Relaxed structures: Bi(0001) on WO3(001) (monoclinic tungsten trioxide structure)

The metal film is strained to fit the substrate, and the learned potential PET-MAD placed it. DFT then relaxed the substrate's upper half and the film's two nearest planes, with the rest of the film rigid.

The substrate's slab alone (96 O and 32 W atoms), relaxed in r2SCAN+rVV10:
128
Lattice="0 7.4324 0 -14.5534 0 0 0 0 38.6913" pbc="T T F"
O -9.009 0.292 5.5
O -1.732 0.292 5.5
O -12.058 3.862 5.516
O -4.781 3.862 5.516
O -14.11 0.199 7.166
W -8.744 0.164 7.158
O -6.833 0.199 7.166
W -1.467 0.164 7.158
O -14.204 3.53 7.195
O -6.928 3.53 7.195
W -12.304 3.606 7.164
W -5.027 3.606 7.164
O -12.117 1.771 7.266
O -4.841 1.771 7.266
O -8.54 5.604 7.262
O -1.263 5.604 7.262
O -8.858 1.956 7.661
O -1.581 1.956 7.661
O -12.56 5.554 7.687
O -5.284 5.554 7.687
O -10.552 7.247 7.718
O -3.275 7.247 7.718
O -10.495 3.915 7.767
O -3.219 3.915 7.767
W -8.637 3.893 7.898
W -1.361 3.893 7.898
W -12.406 7.356 7.901
W -5.13 7.356 7.901
O -12.612 3.378 9.484
O -5.335 3.378 9.484
O -8.399 7.291 9.467
O -1.122 7.291 9.467
O -12.659 0.189 9.588
O -5.382 0.189 9.588
O -8.337 4.09 9.584
O -1.061 4.09 9.584
W -8.624 0.155 11.164
W -1.348 0.155 11.164
O -10.483 0.284 11.189
O -3.206 0.284 11.189
O -8.341 1.935 11.239
O -1.065 1.935 11.239
W -12.31 3.537 11.185
O -10.445 3.466 11.165
W -5.034 3.537 11.185
O -3.168 3.466 11.165
O -12.061 5.518 11.187
O -4.784 5.518 11.187
O -12.508 1.812 11.741
O -5.231 1.812 11.741
O -8.949 5.664 11.728
O -1.672 5.664 11.728
W -12.266 7.246 11.736
W -4.99 7.246 11.736
W -8.665 3.876 11.767
W -1.389 3.876 11.767
O -14.073 4.001 11.773
O -6.797 4.001 11.773
O -14.138 7.172 11.783
O -6.862 7.172 11.783
O -8.92 3.509 13.427
O -1.644 3.509 13.427
O -11.945 7.055 13.41
O -4.668 7.055 13.41
O -8.919 0.377 13.523
O -1.642 0.377 13.523
O -11.943 3.924 13.506
O -4.667 3.924 13.506
W -8.596 0.188 15.197
W -1.319 0.188 15.197
O -14.001 0.26 15.15
O -6.724 0.26 15.15
O -11.914 1.768 15.204
O -4.637 1.768 15.204
O -14.065 3.431 15.16
O -6.789 3.431 15.16
W -12.194 3.556 15.167
W -4.917 3.556 15.167
O -8.356 5.62 15.189
O -1.079 5.62 15.189
O -8.801 1.914 15.747
O -1.524 1.914 15.747
W -8.549 3.897 15.747
W -1.272 3.897 15.747
O -12.521 5.497 15.695
O -5.244 5.497 15.695
O -10.379 7.148 15.744
O -3.103 7.148 15.744
O -10.417 3.966 15.768
O -3.14 3.966 15.768
W -12.237 7.276 15.769
W -4.961 7.276 15.769
O -12.524 3.341 17.349
O -5.247 3.341 17.349
O -8.203 7.241 17.345
O -0.926 7.241 17.345
O -8.248 4.06 17.448
O -0.972 4.06 17.448
O -12.462 0.141 17.466
O -5.185 0.141 17.466
W -8.452 0.081 19.031
W -1.175 0.081 19.031
W -12.222 3.537 19.035
W -4.946 3.537 19.035
O -10.307 0.188 19.218
O -3.031 0.188 19.218
O -8.298 1.882 19.237
O -1.021 1.882 19.237
O -10.364 3.521 19.162
O -3.087 3.521 19.162
O -12.001 5.477 19.276
O -4.724 5.477 19.276
O -12.32 1.829 19.67
O -5.043 1.829 19.67
O -13.932 3.906 19.738
O -6.655 3.906 19.738
O -8.742 5.665 19.672
O -1.466 5.665 19.672
W -8.556 3.833 19.767
W -1.279 3.833 19.767
O -14.026 7.236 19.767
O -6.75 7.236 19.767
W -12.114 7.266 19.776
W -4.838 7.266 19.776
O -8.803 3.564 21.413
O -1.527 3.564 21.413
O -11.849 7.142 21.435
O -4.573 7.142 21.435

The strained film alone (36 Bi atoms), relaxed in r2SCAN+rVV10:
36
Lattice="0 7.4324 0 -14.5534 0 0 0 0 38.6913" pbc="T T F"
Bi -10.437 2.439 22.976
Bi -5.586 2.439 22.976
Bi -0.735 2.439 22.976
Bi -12.863 6.155 22.976
Bi -8.012 6.155 22.976
Bi -3.161 6.155 22.976
Bi -12.864 3.582 24.565
Bi -8.012 3.582 24.565
Bi -3.161 3.582 24.565
Bi -10.438 7.299 24.565
Bi -5.587 7.299 24.565
Bi -0.736 7.299 24.565
Bi -12.861 0.858 27.027
Bi -8.009 0.858 27.027
Bi -3.158 0.858 27.027
Bi -10.435 4.574 27.027
Bi -5.584 4.574 27.027
Bi -0.733 4.574 27.027
Bi -10.435 2.096 28.64
Bi -5.584 2.096 28.64
Bi -0.733 2.096 28.64
Bi -12.861 5.812 28.64
Bi -8.009 5.812 28.64
Bi -3.158 5.812 28.64
Bi -12.861 3.335 31.039
Bi -8.009 3.335 31.039
Bi -3.158 3.335 31.039
Bi -10.435 7.051 31.039
Bi -5.584 7.051 31.039
Bi -0.733 7.051 31.039
Bi -12.861 0.858 32.651
Bi -8.009 0.858 32.651
Bi -3.158 0.858 32.651
Bi -10.435 4.574 32.651
Bi -5.584 4.574 32.651
Bi -0.733 4.574 32.651
